Relaxed structures from a DFT study of an adlayer of Cp on Si-terminated IrSi(011) (axes b < a < c)

They can include metastable forms and reference structures, such as a clean host or a free molecule. Learned potentials proposed many of the starting structures, and made any amorphous part.

A slab (C45H45Ir48Si48), relaxed in rev-vdW-DF2 with the first 48 atoms held:
186
Lattice="13.176 0 0 -5.5698 11.9409 0 0 0 25" pbc="T T F"
Si 6.923 2.416 6
Si -0.296 2.818 6
Si 2.237 5.401 6
Si 8.194 5.803 6
Si -2.449 8.386 6
Si 3.507 8.788 6
Si 6.04 11.371 6
Si -1.179 11.774 6
Ir 0.398 0.6 6.788
Ir 4.62 2.107 6.788
Ir 8.888 3.585 6.788
Ir -0.066 5.092 6.788
Ir 4.201 6.571 6.788
Ir 8.423 8.078 6.788
Ir -0.485 9.556 6.788
Ir 3.737 11.063 6.788
Ir 6.696 0.194 7.05
Ir 10.963 1.672 7.05
Ir 2.009 3.179 7.05
Ir 6.277 4.657 7.05
Ir -2.677 6.164 7.05
Ir 1.59 7.643 7.05
Ir 5.812 9.15 7.05
Ir -3.096 10.628 7.05
Si 2.703 0.961 7.837
Si 8.66 1.364 7.837
Si 11.193 3.947 7.837
Si 3.973 4.349 7.837
Si 6.506 6.932 7.837
Si -0.713 7.334 7.837
Si 1.82 9.917 7.837
Si 7.777 10.319 7.837
Si 12.434 0.724 8.916
Si 5.215 1.126 8.916
Si 7.747 3.709 8.916
Si 0.528 4.111 8.916
Si 3.061 6.694 8.916
Si 9.018 7.096 8.916
Si -1.625 9.68 8.916
Si 4.331 10.082 8.916
Ir 10.131 0.415 9.704
Ir 1.222 1.894 9.704
Ir 5.444 3.401 9.704
Ir 9.712 4.879 9.704
Ir 0.758 6.386 9.704
Ir 5.025 7.864 9.704
Ir -3.929 9.371 9.704
Ir 0.339 10.849 9.704
Ir 7.525 1.486 9.9
Ir 2.846 4.491 9.949
Ir 7.103 5.932 9.931
Ir 2.419 8.923 9.95
Ir -2.267 11.905 9.865
Ir -1.372 2.976 10.004
Ir -1.851 7.502 10.042
Ir 6.621 10.46 9.963
Si -4.55 11.605 10.627
Si 3.492 2.259 10.675
Si 9.523 2.61 10.692
Si -1.199 5.286 10.688
Si 4.829 5.655 10.728
Si 7.245 8.245 10.743
Si 0.168 8.625 10.744
Si 2.634 11.21 10.714
Si 6.046 2.311 11.765
Si 8.561 4.974 11.83
Si 1.372 5.41 11.782
Si 3.856 7.931 11.836
Si -0.851 10.958 11.816
Si 0.074 1.954 11.874
Si -3.448 8.331 11.895
Si 5.066 11.389 11.927
Ir 6.761 0.131 12.448
Ir -3.238 10.685 12.377
Ir 6.254 4.588 12.539
Ir 2.053 3.198 12.62
Ir 5.789 9.091 12.632
Ir 7.328 11.581 12.637
Ir 4.094 1.227 12.658
Ir 8.378 2.635 12.742
Ir -0.552 4.149 12.654
Ir -2.705 6.099 12.687
Ir 7.865 7.214 12.7
Ir 1.57 7.668 12.679
Ir -1.184 8.737 12.725
Ir 3.625 5.732 12.824
Ir 3.2 10.169 12.761
Ir 11.005 1.673 12.866
Si -0.44 6.559 13.365
Si 1.834 0.896 13.475
H 6.913 3.269 13.478
Si 4.349 3.444 13.597
Si 10.262 3.848 13.552
Si 0.93 9.911 13.582
Si 7.964 9.407 13.719
Si 8.86 0.467 13.775
Si 4.887 7.458 14.202
H -1.908 10.866 14.326
C 6.728 5.174 14.451
C 12.944 0.247 14.625
C 1.812 4.198 14.56
C 0.373 4.532 14.575
C -1.351 9.971 14.617
C 2.563 5.488 14.685
C 1.594 6.628 14.726
H 5.242 0.773 14.792
C 10.323 5.927 14.826
C 11.918 1.256 14.948
H -3.001 8.57 14.88
C 0.24 5.986 15
H -1.894 6.471 15.003
H 7.034 11.236 15.045
C -1.981 8.827 15.132
C 1.087 0.673 15.241
H -0.135 3.785 15.184
C 5.886 6.159 15.18
H 10.996 0.789 15.272
H 2.096 3.433 15.296
H 8.072 3.616 15.262
H 4.954 5.554 15.289
C -0.027 10.111 15.294
H -1.556 4.156 15.359
C 7.453 4.496 15.418
H 1.847 7.463 15.381
C 4.68 1.389 15.499
C 4.748 2.876 15.456
H 5.813 3.201 15.495
C 10.647 4.612 15.499
H 3.259 5.491 15.529
H 3.387 10.113 15.514
H 8.873 7.442 15.584
H 0.181 11.122 15.644
H 7.359 8.247 15.728
H 5.552 10.156 15.68
H -3.904 11.79 15.69
C 8.895 0.557 15.776
C 9.475 6.576 15.792
C 7.66 9.315 15.761
C 4.094 8.03 15.921
C -0.629 2.059 16.013
H -0.132 6.138 16.02
H 4.114 11.754 16.011
H 10.103 2.439 16.13
C 0.673 1.716 16.194
C -1.198 8.331 16.229
H 5.123 8.331 16.249
C 3.376 9.286 16.215
C -0.056 9.07 16.329
C 6.465 10.063 16.259
C 9.276 1.83 16.445
H 1.644 11.14 16.401
C 7.693 0.147 16.543
C 4.032 0.986 16.633
C 6.368 6.133 16.592
H -1.154 2.726 16.695
C 4.082 3.278 16.718
C 7.187 5.06 16.712
C 10.28 4.757 16.857
H -1.474 7.508 16.884
H -3.523 9.13 16.906
C 8.649 9.539 16.863
H -1.715 11.897 16.949
H 1.309 2.106 16.986
C 9.61 5.971 17.034
H 3.988 4.296 17.083
C 3.706 7.158 17.089
H 0.729 8.9 17.056
H 4.051 6.149 17.27
C 3.688 2.161 17.4
H 6.064 6.792 17.4
C 7.433 1.037 17.534
C 8.435 2.079 17.481
C 2.837 9.232 17.466
C 6.716 10.604 17.487
H 7.586 4.681 17.648
H 10.562 4.072 17.657
C 8.077 10.28 17.853
H 9.219 6.365 17.97
C 3.016 7.9 17.994
H 2.355 10.047 18.001
H 6.019 11.202 18.074
H 8.499 2.914 18.176
H 6.625 0.97 18.263
H 3.212 2.151 18.382
H -4.608 10.581 18.78
H 2.679 7.558 18.973

A slab (C45H45Ir48Si48), relaxed in rev-vdW-DF2 with the first 48 atoms held:
186
Lattice="13.176 0 0 -5.5698 11.9409 0 0 0 25" pbc="T T F"
Si 6.923 2.416 6
Si -0.296 2.818 6
Si 2.237 5.401 6
Si 8.194 5.803 6
Si -2.449 8.386 6
Si 3.507 8.788 6
Si 6.04 11.371 6
Si -1.179 11.774 6
Ir 0.398 0.6 6.788
Ir 4.62 2.107 6.788
Ir 8.888 3.585 6.788
Ir -0.066 5.092 6.788
Ir 4.201 6.571 6.788
Ir 8.423 8.078 6.788
Ir -0.485 9.556 6.788
Ir 3.737 11.063 6.788
Ir 6.696 0.194 7.05
Ir 10.963 1.672 7.05
Ir 2.009 3.179 7.05
Ir 6.277 4.657 7.05
Ir -2.677 6.164 7.05
Ir 1.59 7.643 7.05
Ir 5.812 9.15 7.05
Ir -3.096 10.628 7.05
Si 2.703 0.961 7.837
Si 8.66 1.364 7.837
Si 11.193 3.947 7.837
Si 3.973 4.349 7.837
Si 6.506 6.932 7.837
Si -0.713 7.334 7.837
Si 1.82 9.917 7.837
Si 7.777 10.319 7.837
Si 12.434 0.724 8.916
Si 5.215 1.126 8.916
Si 7.747 3.709 8.916
Si 0.528 4.111 8.916
Si 3.061 6.694 8.916
Si 9.018 7.096 8.916
Si -1.625 9.68 8.916
Si 4.331 10.082 8.916
Ir 10.131 0.415 9.704
Ir 1.222 1.894 9.704
Ir 5.444 3.401 9.704
Ir 9.712 4.879 9.704
Ir 0.758 6.386 9.704
Ir 5.025 7.864 9.704
Ir -3.929 9.371 9.704
Ir 0.339 10.849 9.704
Ir 7.524 1.512 9.948
Ir -1.361 2.982 9.945
Ir 7.111 5.926 9.876
Ir -1.868 7.475 9.851
Ir 2.42 8.923 9.927
Ir 6.65 10.481 9.939
Ir -2.246 11.934 9.897
Ir 2.838 4.474 9.961
Si -1.19 5.264 10.648
Si 9.516 2.651 10.715
Si 4.852 5.62 10.67
Si 7.298 8.226 10.66
Si 0.129 8.622 10.667
Si 2.58 11.232 10.711
Si -4.533 11.613 10.703
Si 3.505 2.257 10.761
Si 1.287 5.31 11.784
Si 5.149 11.299 11.837
Si 0.097 1.956 11.891
Si 6.06 2.418 11.905
Si 8.485 4.92 11.916
Si 3.832 7.883 11.894
Si -3.421 8.384 11.904
Si -0.75 11.046 11.925
Ir -2.667 6.137 12.306
Ir 5.86 9.073 12.421
Ir -3.134 10.719 12.437
Ir 10.888 1.71 12.465
Ir 6.145 4.743 12.515
Ir 1.479 7.598 12.529
Ir 7.857 7.148 12.642
Ir -1.134 8.772 12.598
Ir 3.199 10.099 12.639
Ir 6.833 0.225 12.696
Ir -0.62 4.127 12.705
Ir 3.504 5.607 12.701
Ir 7.353 11.633 12.744
Ir 4.136 1.279 12.791
Ir 8.313 2.729 12.812
Ir 2.009 3.164 12.799
Si -0.634 6.608 13.38
Si 9.183 0.389 13.503
Si 1.859 0.845 13.554
Si 5.52 6.873 13.58
Si 8.101 9.417 13.583
Si 0.859 9.803 13.592
Si 10.242 4.017 13.652
Si 4.361 3.494 13.809
C 1.671 4.316 14.638
C 2.439 5.609 14.584
C 1.484 6.739 14.606
C 0.227 4.657 14.676
C 7.332 0.841 14.756
H 6.612 2.957 14.801
C -0.138 0.301 14.943
C 7.473 2.306 14.919
H 6.875 11.303 14.908
C 0.122 6.147 15
H 8.431 6.156 15.077
H -0.886 11.71 15.113
H -2.191 5.624 15.156
H 1.821 7.59 15.189
H 3.654 8.989 15.212
H 6.469 0.396 15.262
H -0.385 3.989 15.284
H 3.269 5.74 15.277
H 6.101 8.188 15.31
C 1.29 0.295 15.395
C 8.663 0.334 15.379
H 1.983 3.609 15.42
C 10.248 4.839 15.437
C 5.303 7.43 15.414
H 7.914 8.017 15.439
H 11.38 1.678 15.504
C 8.204 9.085 15.514
C 0.59 9.992 15.512
H -3.724 11.294 15.505
C 12.42 1.382 15.633
H 3.168 11.237 15.721
C 9.051 5.649 15.819
H -2.769 8.574 15.843
H 1.538 10.513 15.76
C -0.537 10.935 15.799
C 4.518 3.543 15.87
H 5.418 4.197 15.877
C 4.144 8.257 15.86
C 8.375 2.534 16.014
H -0.259 6.418 15.995
H 5.524 1.499 16.074
C 9.064 1.387 16.297
C -3.678 9.009 16.257
H 6.21 9.911 16.336
C 1.382 1.285 16.425
C 4.886 2.241 16.515
H 8.448 3.474 16.55
C 7.27 9.718 16.503
C 0.159 1.93 16.552
C 5.666 6.644 16.62
C 0.483 9.006 16.641
H 6.482 5.926 16.658
C 10.733 4.327 16.755
H 1.193 8.209 16.836
H -1.592 3.672 16.889
C 3.61 4.14 16.927
H 3.183 5.135 16.911
H 2.286 1.508 16.983
C -1.118 10.607 16.979
H 9.807 1.271 17.086
C 8.963 5.713 17.177
C 3.934 8.033 17.189
H -0.031 2.73 17.266
H -1.943 11.142 17.441
C -3.883 9.437 17.533
C -0.483 9.416 17.505
C 4.874 7.031 17.657
C 7.928 9.894 17.679
C 4.346 2.14 17.754
C 10.002 4.887 17.757
H 8.257 6.303 17.758
H 3.206 8.544 17.819
C 3.564 3.332 18.016
H -3.154 9.417 18.34
H 4.497 1.313 18.447
H -0.715 8.943 18.46
H 6.082 4.283 18.59
H 7.492 10.286 18.598
H 4.928 6.654 18.678
H 10.141 4.732 18.827
H 7.393 1.964 18.943
H 3.051 3.561 18.95
C 6.876 4.108 19.314
C 7.565 2.881 19.503
C 7.383 5.052 20.25
H 7.054 6.084 20.36
C 8.492 3.065 20.544
H 9.172 2.313 20.941
C 8.379 4.414 21.009
H 8.956 4.858 21.817
